Relaxed structures from a DFT study of interstitial H in amorphous Ga-Zn oxide (Ga:Zn = 5:1)

They can include metastable forms and reference structures, such as a clean host or a free molecule. Learned potentials proposed many of the starting structures, and made any amorphous part.

A periodic cell (Ga60HO102Zn12, charge +1), relaxed in r2SCAN:
175
Lattice="12.803 0 0 0 12.803 0 0 0 12.803" pbc="T T T"
O 0.401 2.073 0.058
O 2.405 8.175 0.05
Zn 11.789 10.614 0.104
Ga 9.538 3.108 0.218
Ga 2.365 9.963 0.277
O 10.076 1.39 0.392
Ga 3.895 7.202 0.398
O 5.325 0.201 0.577
O 7.608 6.33 0.552
O 9.019 11.734 0.636
O 11.018 4.192 0.747
Ga 2.123 2.154 0.79
Ga 6.83 7.968 0.894
O 10.429 9.275 0.873
O 5.459 4.215 1.008
O 12.658 7.316 0.959
Ga 7.14 12.44 0.95
Ga 5.791 2.071 1.15
O 11.922 12.234 1.29
O 2.273 0.338 1.408
O 3.824 10.505 1.416
O 8.308 3.584 1.525
O 1.033 10.467 1.495
Ga 7.036 4.938 1.571
Zn 1.119 5.892 1.57
Ga 3.974 12.34 1.624
O 5.132 7.989 1.651
Ga 8.685 10.096 1.688
O 3.054 6.106 1.848
Ga 10.17 12.649 1.81
O 7.292 1.256 2.009
Ga 11.39 8.112 2.012
O 4.331 2.23 2.232
O 1.892 3.353 2.183
Zn 3.802 4.17 2.25
Ga 0.738 12.343 2.244
O 7 11.127 2.252
Ga 10.965 4.973 2.427
O 7.96 8.506 2.395
O 10.249 6.721 2.645
Ga 4.4 9.277 2.802
Ga 8.606 2.328 2.944
O 9.839 11.002 2.907
O 12.68 5.301 2.952
O 9.962 1.031 3.196
O 0.082 1.13 3.187
O 7.265 5.716 3.204
Ga 1.138 9.564 3.156
O 2.7 8.603 3.337
O 4.641 12.563 3.325
Ga 8.593 7.094 3.358
O 10.054 3.848 3.497
O 12.355 8.694 3.498
Ga 3.355 6.669 3.635
Ga 1.229 2.526 3.687
O 1.143 11.352 3.843
Ga 4.352 1.462 3.917
O 4.399 5.037 3.922
Ga 6.255 11.578 3.908
O 4.875 7.643 4.25
O 5.138 10.124 4.286
Ga 11.354 0.924 4.474
O 2.789 2.186 4.631
Ga 6.225 6.423 4.569
O 8.149 2.645 4.73
Ga 0.287 5.264 4.726
Ga 9.763 10.713 4.695
O 1.93 6.146 4.764
O 5.399 2.512 5.001
O 0.46 3.474 5.088
O 7.931 7.217 5.081
O 6.53 0.081 5.182
O 7.914 10.701 5.168
Ga 9.712 3.512 5.257
O 10.742 12.114 5.401
Ga 1.389 12.258 5.405
Ga 4.707 4.158 5.535
Zn 11.855 8.198 5.467
O 10.145 9.105 5.497
O 0.032 0.686 5.702
O 10.908 2.251 5.767
O 11.922 6.142 5.84
Ga 4.608 9.04 5.775
O 3.023 0.051 5.862
Ga 6.949 1.806 5.881
H 8.983 5.689 5.968
O 5.806 5.537 6.121
Zn 8.138 8.878 6.062
O 0.926 8.478 6.22
O 9.342 4.895 6.418
Ga 2.105 7.044 6.358
Ga 3.029 1.97 6.554
Ga 12.641 2.42 6.627
O 3.822 7.54 6.626
O 3.36 10.227 6.611
Ga 7.364 11.857 6.596
O 0.651 11.297 6.844
O 3.535 3.786 6.883
O 6.103 8.613 6.935
Ga 11.743 12.128 6.963
O 8.094 0.688 7.096
Ga 1.679 9.826 7.237
Ga 3.981 12.05 7.212
O 6.603 3.049 7.313
O 5.673 11.367 7.329
O 1.464 1.843 7.533
Ga 5.491 6.806 7.504
O 4.385 1.182 7.618
Ga 11.615 5.502 7.583
O 12.307 3.81 7.839
Zn 7.916 4.401 7.849
O 1.715 6.122 7.88
O 7.956 10.487 7.882
O 7.207 6.156 8.208
O 12.036 0.685 8.274
O 10.892 11.091 8.321
Zn 3.186 4.843 8.484
O 12.045 7.136 8.462
O 9.512 8.264 8.548
Ga 6.19 9.953 8.454
Ga 5.493 2.289 8.577
O 9.102 3.005 8.714
O 2.812 11.942 8.727
Ga 1.232 0.357 8.781
Ga 8.438 1.296 8.806
Ga 9.462 10.1 8.855
O 10.316 5.414 9.026
O 4.447 6.33 8.976
Ga 0.966 7.349 9.003
O 1.475 9.16 8.981
Ga 7.963 7.44 9.201
Zn 0.49 3.157 9.43
O 6.728 1.277 9.535
O 6.552 8.503 9.605
Ga 10.613 7.144 9.711
Ga 11.316 12.377 9.678
O 0.353 11.84 9.807
O 9.502 0.264 9.893
O 4.546 3.211 9.899
Ga 10.17 3.811 9.959
O 2.079 4.163 9.954
O 5.374 10.706 10.051
O 1.501 1.552 10.164
Ga 3.857 11.694 10.276
Ga 1.177 10.363 10.382
Ga 3.131 2.195 10.597
Ga 5.148 6.543 10.635
O 11.788 3.359 10.74
O 9.186 10.292 10.672
O 4.261 0.595 10.777
O 1.148 6.886 10.762
O 8.839 7.061 10.776
O 6.255 5.127 11.009
Ga 6.058 0.844 11.207
O 11.257 7.846 11.247
Ga 2.062 5.349 11.315
Zn 6.285 9.511 11.314
O 2.681 10.824 11.415
O 9.09 3.926 11.464
Ga 9.122 12.01 11.463
Zn 8.032 5.531 11.613
O 11.113 12.066 11.552
Ga 5.085 3.923 11.831
O 7.323 12.482 11.848
O 3.797 5.691 11.863
O 5.298 7.831 11.941
Zn 9.488 8.695 11.881
O 0.346 9.671 11.859
Ga 0.146 7.824 12.036
O 6.192 2.416 12.171
O 3.32 2.849 12.339
Zn 11.854 0.792 12.535
Ga 12.434 3.698 12.453
O 0.947 4.92 12.677
O 7.63 9.332 12.744

A periodic cell (Ga60HO102Zn12, charge +1), relaxed in HSE06:
175
Lattice="12.803 0 0 0 12.803 0 0 0 12.803" pbc="T T T"
O 0.401 2.08 0.053
O 2.414 8.188 0.061
Zn 11.777 10.624 0.096
Ga 9.539 3.118 0.224
Ga 2.38 9.968 0.288
O 10.071 1.401 0.405
Ga 3.894 7.207 0.395
O 7.588 6.324 0.55
O 5.332 0.19 0.595
O 9.024 11.733 0.64
Ga 2.115 2.15 0.789
O 11.023 4.189 0.754
Ga 6.836 7.968 0.901
O 10.428 9.276 0.878
O 5.461 4.201 1.005
O 12.65 7.322 0.95
Ga 7.147 12.437 0.955
Ga 5.796 2.055 1.153
O 11.924 12.237 1.295
O 2.277 0.341 1.415
O 3.827 10.512 1.428
O 8.305 3.58 1.528
O 1.044 10.476 1.493
Ga 7.032 4.929 1.567
Zn 1.116 5.905 1.563
O 5.134 8.005 1.634
Ga 3.977 12.343 1.637
Ga 8.694 10.098 1.692
Ga 10.172 12.644 1.817
O 3.055 6.112 1.852
O 7.303 1.253 2.001
Ga 11.388 8.111 2.009
O 4.351 2.225 2.243
O 1.905 3.336 2.187
Ga 0.742 12.343 2.246
Zn 3.808 4.166 2.251
O 7.014 11.133 2.262
Ga 10.971 4.971 2.431
O 7.973 8.503 2.385
O 10.249 6.718 2.641
Ga 4.395 9.27 2.804
Ga 8.612 2.318 2.939
O 9.838 11.006 2.913
O 12.681 5.306 2.956
Ga 1.141 9.57 3.149
O 9.977 1.034 3.193
O 0.094 1.124 3.198
O 7.25 5.723 3.191
Ga 8.589 7.082 3.34
O 2.698 8.61 3.337
O 4.64 12.563 3.337
O 10.049 3.853 3.493
O 12.361 8.696 3.484
Ga 3.356 6.664 3.635
Ga 1.243 2.517 3.69
O 1.141 11.354 3.842
Ga 4.361 1.463 3.922
O 4.386 5.03 3.931
Ga 6.25 11.577 3.91
O 4.872 7.64 4.235
O 5.144 10.115 4.284
Ga 11.359 0.927 4.479
O 2.795 2.167 4.637
Ga 6.222 6.429 4.564
O 8.158 2.624 4.723
Ga 0.299 5.266 4.725
Ga 9.768 10.723 4.702
O 1.93 6.163 4.768
O 5.403 2.51 5.007
O 0.479 3.478 5.08
O 7.928 7.216 5.058
O 6.54 0.077 5.18
Ga 9.71 3.507 5.246
O 7.927 10.707 5.184
O 10.748 12.12 5.407
Ga 1.384 12.26 5.404
Ga 4.714 4.155 5.539
Zn 11.858 8.199 5.459
O 10.151 9.114 5.491
O 0.032 0.689 5.705
O 10.926 2.268 5.754
O 11.935 6.135 5.847
Ga 4.612 9.049 5.781
O 3.015 0.042 5.872
Ga 6.954 1.802 5.88
H 8.954 5.675 5.945
Zn 8.142 8.876 6.034
O 5.801 5.546 6.112
O 0.928 8.491 6.229
O 9.306 4.883 6.393
Ga 2.109 7.066 6.354
Ga 3.031 1.964 6.559
Ga 12.658 2.43 6.614
O 3.83 7.545 6.612
O 3.36 10.225 6.622
Ga 7.362 11.86 6.602
O 0.647 11.297 6.838
O 3.542 3.778 6.882
O 6.106 8.617 6.931
Ga 11.745 12.131 6.97
O 8.085 0.692 7.102
Ga 1.677 9.837 7.242
Ga 3.976 12.048 7.217
O 6.599 3.039 7.314
O 5.668 11.367 7.324
O 1.464 1.832 7.526
Ga 5.494 6.812 7.501
O 4.383 1.177 7.619
Ga 11.664 5.511 7.597
O 12.338 3.815 7.831
Zn 7.911 4.399 7.837
O 1.713 6.155 7.876
O 7.952 10.514 7.903
O 7.2 6.159 8.208
O 12.04 0.677 8.282
O 10.889 11.095 8.322
Zn 3.166 4.854 8.467
O 12.052 7.143 8.475
Ga 6.194 9.964 8.454
Ga 5.491 2.28 8.576
O 9.509 8.273 8.553
O 9.093 3.008 8.736
O 2.811 11.948 8.732
Ga 1.228 0.358 8.783
Ga 8.437 1.298 8.81
Ga 9.459 10.108 8.858
O 10.344 5.409 9.015
O 4.449 6.327 8.968
Ga 0.969 7.368 9.011
O 1.472 9.174 8.985
Ga 7.958 7.446 9.188
Zn 0.498 3.161 9.438
O 6.727 1.277 9.536
O 6.562 8.517 9.588
Ga 10.603 7.141 9.702
Ga 11.314 12.374 9.678
O 0.353 11.842 9.811
O 9.499 0.261 9.889
O 4.544 3.18 9.91
O 2.072 4.192 9.947
Ga 10.169 3.82 9.964
O 5.359 10.694 10.048
O 1.518 1.557 10.153
Ga 3.85 11.678 10.278
Ga 1.167 10.366 10.392
Ga 3.151 2.156 10.61
Ga 5.118 6.512 10.638
O 11.787 3.369 10.743
O 9.204 10.298 10.674
O 4.271 0.568 10.793
O 1.143 6.905 10.769
O 8.828 7.049 10.755
O 6.232 5.111 11.016
Ga 6.068 0.837 11.204
O 11.232 7.824 11.248
Ga 2.049 5.36 11.312
Zn 6.26 9.479 11.307
O 2.67 10.82 11.42
O 9.102 3.942 11.474
Ga 9.124 12.011 11.461
Zn 8.013 5.531 11.605
O 11.11 12.082 11.551
Ga 5.078 3.9 11.837
O 0.319 9.667 11.848
O 3.779 5.689 11.869
O 5.28 7.813 11.922
Zn 9.472 8.691 11.873
O 7.332 12.488 11.858
Ga 0.114 7.828 12.027
O 6.183 2.4 12.176
O 3.319 2.831 12.34
Ga 12.433 3.702 12.453
Zn 11.841 0.803 12.554
O 0.941 4.923 12.673
O 7.623 9.321 12.736

A periodic cell (Ga60HO102Zn12, charge -1), relaxed in r2SCAN:
175
Lattice="12.803 0 0 0 12.803 0 0 0 12.803" pbc="T T T"
O 0.331 2.095 0.11
O 7.658 9.331 0.077
Zn 11.832 10.631 0.104
O 2.33 8.251 0.171
Ga 2.386 10.042 0.241
Ga 9.582 3.175 0.281
O 10.087 1.442 0.404
Ga 3.87 7.306 0.419
O 5.351 0.297 0.461
O 9.033 11.798 0.62
O 7.667 6.402 0.738
Ga 2.082 2.159 0.788
O 11.033 4.291 0.765
O 12.607 7.26 0.883
O 10.469 9.301 0.855
Ga 7.148 12.57 0.94
Ga 5.795 2.335 1.013
Ga 6.97 8.016 1.202
O 11.927 12.258 1.266
O 2.237 0.332 1.373
O 5.695 4.179 1.376
O 1.031 10.508 1.444
O 3.838 10.608 1.385
Ga 3.994 12.481 1.536
O 8.476 3.704 1.65
Zn 1.144 5.924 1.571
O 5.179 8.063 1.684
Ga 8.698 10.17 1.665
Ga 10.191 12.693 1.791
O 7.292 1.403 1.914
Ga 7.189 5.038 1.866
O 3.079 6.156 1.865
Ga 11.412 8.1 1.976
O 4.255 2.17 2.064
O 1.867 3.357 2.196
Zn 3.831 4.194 2.152
O 7.001 11.238 2.233
Ga 0.736 12.348 2.23
Ga 10.957 5.032 2.484
O 8.08 8.649 2.602
O 10.283 6.786 2.726
Ga 4.403 9.368 2.77
O 12.711 5.322 2.935
O 9.853 11.059 2.869
Ga 8.661 2.358 2.954
Ga 1.212 9.571 3.076
O 9.952 1.008 3.215
O 0.076 1.094 3.207
O 4.627 12.622 3.27
O 7.509 5.893 3.424
O 2.77 8.647 3.354
O 12.485 8.647 3.393
O 10.255 3.783 3.563
Ga 1.221 2.503 3.676
Ga 3.427 6.638 3.659
Ga 4.375 1.563 3.79
Ga 8.934 7.524 3.834
O 1.146 11.326 3.803
Ga 6.171 11.648 3.843
O 4.352 4.985 3.902
O 4.917 7.629 4.313
O 5.156 10.145 4.287
Ga 11.344 0.858 4.489
O 2.808 2.156 4.585
Ga 9.769 10.595 4.615
O 8.219 2.701 4.72
Ga 0.325 5.196 4.701
O 1.954 6.119 4.741
Ga 6.371 6.521 4.688
O 5.461 2.532 4.897
O 10.152 8.783 4.861
O 6.599 0.067 5.132
O 0.467 3.412 5.103
Ga 9.802 3.542 5.315
O 7.857 7.448 5.327
Zn 11.947 8.019 5.255
O 8.019 10.655 5.269
O 10.779 11.95 5.376
Ga 1.36 12.182 5.389
Ga 4.744 4.159 5.495
O 0.012 0.6 5.715
Ga 7.013 1.81 5.793
O 10.901 2.142 5.787
O 11.966 6.09 5.776
Ga 4.562 8.984 5.767
O 2.98 12.794 5.818
O 5.796 5.543 6.138
O 0.915 8.39 6.195
Zn 7.871 9.002 6.349
Ga 2.088 6.952 6.363
Ga 3.016 1.937 6.481
O 9.63 4.795 6.586
O 3.332 10.183 6.593
Ga 7.377 11.863 6.583
Ga 12.601 2.369 6.66
O 3.788 7.49 6.654
O 3.574 3.739 6.843
O 0.622 11.188 6.802
Ga 11.755 12.072 6.954
O 8.142 0.66 7.059
O 5.963 8.651 7.066
O 6.699 3.003 7.223
Ga 1.652 9.734 7.208
Ga 3.962 12.007 7.152
O 5.677 11.373 7.32
Ga 11.272 5.347 7.445
O 4.411 1.12 7.462
O 1.471 1.811 7.485
Ga 5.471 6.773 7.557
O 12.281 3.788 7.844
Zn 8.068 4.419 7.797
O 1.738 6.052 7.898
O 7.936 10.468 7.917
O 7.2 6.167 8.217
O 12.038 0.647 8.253
O 10.892 11.032 8.324
Ga 5.555 2.161 8.402
O 11.942 6.973 8.374
Zn 3.228 4.798 8.46
O 9.464 8.259 8.548
Ga 6.142 10.005 8.545
O 9.243 2.871 8.743
O 2.812 11.944 8.686
Ga 1.258 0.391 8.793
Ga 8.451 1.242 8.786
O 1.386 9.081 8.946
Ga 9.445 10.079 8.912
O 4.466 6.27 9.035
Ga 0.841 7.235 8.951
O 10.159 5.388 9.128
Ga 7.921 7.414 9.272
Zn 0.483 3.221 9.439
O 6.703 1.12 9.46
H 7.234 3.678 9.524
O 4.632 3.178 9.687
Ga 10.593 7.117 9.681
O 6.606 8.589 9.683
Ga 11.329 12.35 9.659
O 0.377 11.842 9.787
O 9.496 0.173 9.858
Ga 10.126 3.788 10.035
O 2.158 4.141 9.986
O 1.535 1.615 10.13
O 5.379 10.782 10.111
Ga 3.833 11.746 10.249
Ga 1.164 10.325 10.324
Ga 3.16 2.345 10.644
O 4.234 0.652 10.717
Ga 6.203 3.742 10.675
Ga 5.001 6.619 10.749
O 1.109 6.852 10.725
O 9.186 10.282 10.719
O 11.782 3.404 10.781
O 8.86 7.145 10.834
Ga 6.02 0.767 11.199
O 6.334 5.461 11.198
O 11.292 7.894 11.157
Ga 2.093 5.354 11.34
Zn 6.29 9.516 11.422
O 2.666 10.828 11.354
O 9.035 3.976 11.545
Ga 9.131 12.009 11.465
O 11.131 12.079 11.537
Zn 8.148 5.693 11.828
O 0.339 9.682 11.818
O 7.336 12.462 11.833
O 3.698 5.907 11.925
O 5.095 8.045 11.894
Zn 9.546 8.712 11.908
O 6.298 2.443 11.999
Ga 0.157 7.831 11.998
O 3.238 2.814 12.388
Zn 11.843 0.813 12.499
Ga 12.438 3.74 12.492
O 0.971 4.928 12.691

A periodic cell (Ga60HO102Zn12, charge -1), relaxed in HSE06:
175
Lattice="12.803 0 0 0 12.803 0 0 0 12.803" pbc="T T T"
O 0.324 2.104 0.106
O 7.655 9.325 0.078
Zn 11.825 10.64 0.095
O 2.348 8.269 0.182
Ga 2.403 10.053 0.25
Ga 9.579 3.182 0.291
O 10.08 1.451 0.414
Ga 3.871 7.312 0.419
O 5.361 0.292 0.472
O 9.036 11.799 0.619
O 7.646 6.396 0.738
Ga 2.068 2.157 0.784
O 11.033 4.289 0.775
O 12.606 7.273 0.875
O 10.47 9.303 0.857
Ga 7.154 12.569 0.941
Ga 5.811 2.328 1.026
Ga 6.972 8.016 1.206
O 11.928 12.262 1.269
O 2.239 0.338 1.376
O 5.705 4.165 1.393
O 1.042 10.52 1.439
O 3.843 10.625 1.391
Ga 3.998 12.498 1.544
Zn 1.145 5.94 1.562
O 8.473 3.696 1.661
O 5.181 8.081 1.676
Ga 8.701 10.172 1.661
Ga 10.192 12.689 1.794
O 7.304 1.398 1.915
Ga 7.192 5.034 1.873
O 3.084 6.163 1.869
Ga 11.414 8.105 1.973
O 4.272 2.157 2.07
O 1.881 3.34 2.2
Zn 3.837 4.187 2.154
O 7.008 11.246 2.238
Ga 0.74 12.349 2.228
Ga 10.965 5.037 2.49
O 8.089 8.649 2.592
O 10.29 6.79 2.724
Ga 4.399 9.373 2.766
O 12.717 5.326 2.936
O 9.844 11.066 2.868
Ga 8.668 2.349 2.958
Ga 1.218 9.58 3.067
O 9.972 1.014 3.21
O 0.091 1.089 3.217
O 4.624 12.626 3.279
O 7.499 5.903 3.42
O 2.772 8.661 3.353
O 12.496 8.651 3.38
O 10.249 3.799 3.566
Ga 1.237 2.494 3.679
Ga 3.433 6.632 3.66
Ga 4.383 1.566 3.796
Ga 8.945 7.538 3.828
O 1.147 11.329 3.799
Ga 6.162 11.652 3.838
O 4.332 4.972 3.912
O 4.917 7.624 4.309
O 5.163 10.139 4.281
Ga 11.355 0.856 4.489
O 2.816 2.141 4.593
Ga 9.779 10.6 4.613
O 8.233 2.682 4.724
Ga 0.338 5.2 4.697
O 1.956 6.136 4.744
Ga 6.378 6.532 4.69
O 10.163 8.789 4.84
O 5.469 2.531 4.901
O 6.614 0.06 5.127
O 0.485 3.418 5.093
Zn 11.957 8.018 5.245
Ga 9.81 3.535 5.312
O 7.867 7.453 5.315
O 8.046 10.658 5.292
O 10.793 11.951 5.373
Ga 1.359 12.181 5.386
Ga 4.749 4.156 5.499
O 0.017 0.599 5.716
Ga 7.018 1.805 5.795
O 10.923 2.149 5.775
O 11.977 6.086 5.773
Ga 4.561 8.986 5.765
O 2.976 12.786 5.827
O 5.794 5.549 6.13
O 0.917 8.394 6.207
Zn 7.858 9.006 6.343
Ga 2.093 6.966 6.363
Ga 3.022 1.931 6.488
Ga 12.62 2.378 6.644
O 9.644 4.78 6.588
O 3.795 7.492 6.646
O 3.333 10.178 6.599
Ga 7.376 11.861 6.586
O 3.582 3.733 6.845
O 0.62 11.184 6.791
Ga 11.76 12.07 6.954
O 8.126 0.66 7.071
O 5.961 8.652 7.061
O 6.699 2.996 7.225
Ga 1.651 9.741 7.212
Ga 3.96 12.005 7.155
O 5.675 11.37 7.316
Ga 11.281 5.341 7.442
O 4.418 1.117 7.458
O 1.473 1.802 7.478
Ga 5.47 6.775 7.554
O 12.294 3.787 7.833
Zn 8.07 4.42 7.788
O 1.742 6.077 7.898
O 7.929 10.477 7.929
O 7.198 6.171 8.213
O 12.044 0.632 8.257
O 10.886 11.032 8.32
Ga 5.557 2.155 8.404
O 11.938 6.968 8.375
Zn 3.212 4.804 8.455
Ga 6.14 10.012 8.545
O 9.459 8.265 8.551
O 2.814 11.951 8.688
Ga 1.252 0.389 8.791
Ga 8.445 1.242 8.794
O 9.232 2.87 8.767
Ga 0.833 7.246 8.949
O 1.38 9.087 8.946
Ga 9.44 10.085 8.911
O 4.469 6.268 9.029
O 10.169 5.382 9.126
Ga 7.915 7.421 9.263
Zn 0.477 3.222 9.445
O 6.7 1.121 9.47
H 7.222 3.648 9.529
O 4.626 3.153 9.694
Ga 10.581 7.113 9.669
O 6.608 8.597 9.67
Ga 11.327 12.341 9.655
O 0.376 11.834 9.783
O 9.493 0.166 9.852
Ga 10.117 3.794 10.047
O 2.15 4.15 9.986
O 1.539 1.617 10.116
O 5.362 10.771 10.106
Ga 1.158 10.322 10.33
Ga 3.825 11.74 10.25
Ga 3.159 2.33 10.647
O 4.234 0.635 10.733
Ga 6.19 3.722 10.681
O 1.092 6.862 10.723
O 9.195 10.287 10.716
O 11.775 3.415 10.787
Ga 4.983 6.596 10.75
O 8.844 7.137 10.821
Ga 6.019 0.762 11.207
O 6.311 5.438 11.195
O 11.265 7.876 11.154
Ga 2.074 5.362 11.334
Zn 6.276 9.497 11.416
O 2.657 10.824 11.355
Ga 9.131 12.01 11.46
O 11.128 12.091 11.531
O 9.036 3.983 11.558
Zn 8.121 5.695 11.821
O 0.316 9.673 11.805
O 7.341 12.468 11.838
O 3.673 5.917 11.923
O 5.099 8.021 11.888
Zn 9.531 8.709 11.901
O 6.29 2.433 12.008
Ga 0.123 7.831 11.984
O 3.22 2.803 12.384
Zn 11.826 0.822 12.513
Ga 12.431 3.747 12.495
O 0.96 4.934 12.687

A periodic cell (Ga60HO102Zn12, charge +1), relaxed in r2SCAN:
175
Lattice="12.803 0 0 0 12.803 0 0 0 12.803" pbc="T T T"
O 7.63 9.319 0.006
O 0.381 2.076 0.089
O 2.321 8.161 0.079
Zn 11.801 10.634 0.127
Ga 9.499 3.104 0.222
Ga 3.87 7.224 0.29
Ga 2.347 9.961 0.274
O 10.018 1.381 0.388
O 7.622 6.362 0.548
O 5.32 0.211 0.602
O 11.003 4.16 0.739
O 8.991 11.734 0.689
Ga 2.119 2.201 0.777
O 12.608 7.217 0.878
O 10.419 9.278 0.895
O 5.462 4.258 1.044
Ga 6.902 7.982 1.028
Ga 7.128 12.453 0.97
Ga 5.797 2.099 1.161
O 11.871 12.252 1.335
O 2.261 0.382 1.402
O 3.8 10.507 1.422
O 0.995 10.555 1.431
O 8.295 3.603 1.549
Zn 1.078 5.783 1.494
O 5.131 8.065 1.497
Ga 7.058 4.97 1.571
Ga 3.938 12.344 1.595
Ga 8.684 10.097 1.741
O 3.024 6.068 1.808
Ga 11.388 8.049 1.949
Ga 10.129 12.655 1.862
O 7.283 1.272 2.038
O 4.319 2.217 2.219
O 1.902 3.387 2.188
O 6.944 11.097 2.243
Ga 0.711 12.428 2.229
Zn 3.812 4.175 2.328
Ga 10.961 4.941 2.419
O 7.979 8.509 2.535
O 10.23 6.682 2.569
Ga 4.412 9.22 2.796
O 12.682 5.267 2.933
Ga 8.612 2.362 2.981
O 9.784 11.015 2.983
Ga 1.056 9.674 3.085
O 9.953 1.062 3.214
O 0.052 1.192 3.161
O 7.246 5.812 3.223
O 2.608 8.714 3.224
O 4.548 12.535 3.343
Ga 8.641 7.057 3.433
O 12.389 8.645 3.395
O 10.022 3.862 3.514
Ga 3.032 6.888 3.463
Ga 1.221 2.551 3.686
O 1.111 11.417 3.819
Ga 6.109 11.584 3.83
Ga 4.285 1.466 3.892
O 4.703 7.502 3.926
O 4.616 4.636 4.044
Ga 5.742 6.074 4.265
O 5.173 10.029 4.311
Ga 11.367 0.962 4.481
O 2.75 2.147 4.635
Ga 0.296 5.252 4.714
O 1.957 6.121 4.732
O 8.139 2.69 4.769
Ga 9.878 10.71 4.773
O 5.41 2.188 5.123
O 0.476 3.483 5.098
O 6.868 12.657 5.064
Ga 9.733 3.563 5.306
O 8.605 7.125 5.27
Zn 12.081 8.108 5.389
O 10.743 12.2 5.426
Ga 1.389 12.278 5.414
O 10.638 9.268 5.607
O 8.251 10.383 5.623
O 0.068 0.729 5.69
H 8.935 6.286 5.696
Ga 7.048 1.629 5.835
O 10.915 2.261 5.758
Ga 5.116 3.929 5.808
O 11.953 6.153 5.777
O 3.025 0.044 5.902
O 5.971 5.606 6.023
Ga 4.7 9.25 5.984
O 1.071 8.456 6.159
Ga 2.255 7.042 6.323
O 3.974 7.561 6.422
Zn 8.945 8.688 6.415
O 9.572 4.916 6.5
Ga 3.037 1.964 6.562
Ga 12.637 2.435 6.632
Ga 7.439 11.71 6.648
O 3.315 10.261 6.72
O 0.615 11.285 6.812
O 3.672 3.729 6.928
Ga 11.729 12.125 6.984
O 8.027 0.655 7.129
O 6.11 8.668 7.102
O 6.531 3.147 7.199
O 5.626 11.272 7.192
Ga 1.621 9.823 7.251
Ga 3.971 12.078 7.285
Ga 11.281 5.394 7.42
Ga 5.58 6.836 7.409
O 1.471 1.885 7.554
O 4.373 1.17 7.688
O 12.242 3.83 7.813
Zn 8.033 4.442 7.754
O 1.799 6.169 7.839
O 7.244 6.161 8.198
O 12.044 0.694 8.278
O 7.833 10.853 8.326
O 11.913 7.041 8.361
O 9.377 8.388 8.406
O 10.854 11.124 8.357
Zn 3.216 4.848 8.451
Ga 5.487 2.35 8.555
Ga 6.171 10.003 8.56
O 9.05 2.966 8.715
Ga 1.22 0.395 8.812
Ga 8.413 1.254 8.834
O 2.782 11.975 8.775
O 4.496 6.323 8.855
Ga 0.835 7.29 8.901
O 1.331 9.131 8.959
Ga 9.399 10.209 8.968
O 10.188 5.382 9.079
Ga 7.917 7.477 9.193
Zn 0.452 3.194 9.384
O 6.702 1.339 9.535
Ga 10.594 7.085 9.703
O 6.554 8.529 9.704
Ga 11.321 12.406 9.706
O 0.343 11.853 9.82
O 9.511 0.293 9.939
O 4.555 3.244 9.909
O 2.071 4.159 9.888
Ga 10.106 3.766 9.972
O 5.327 10.742 10.111
O 1.476 1.589 10.191
Ga 3.813 11.73 10.329
Ga 1.129 10.345 10.37
Ga 5.122 6.59 10.531
Ga 3.119 2.237 10.584
O 11.74 3.314 10.717
O 1.107 6.87 10.679
O 8.858 7.123 10.734
O 4.238 0.627 10.823
O 9.252 10.312 10.788
O 6.233 5.208 11.029
Ga 6.045 0.888 11.21
Ga 2.037 5.348 11.241
O 11.262 7.849 11.19
Zn 6.221 9.499 11.402
O 2.635 10.807 11.414
O 9.041 3.941 11.484
Ga 9.136 12.055 11.524
Zn 8.028 5.583 11.577
O 11.124 12.094 11.586
Ga 5.065 3.981 11.838
O 3.766 5.684 11.809
O 5.082 7.91 11.783
O 0.304 9.659 11.85
Zn 9.519 8.701 11.91
O 7.334 12.55 11.872
Ga 0.154 7.809 11.991
O 6.167 2.46 12.185
O 3.306 2.892 12.329
Ga 12.397 3.671 12.413
Zn 11.823 0.812 12.578
O 0.93 4.873 12.595
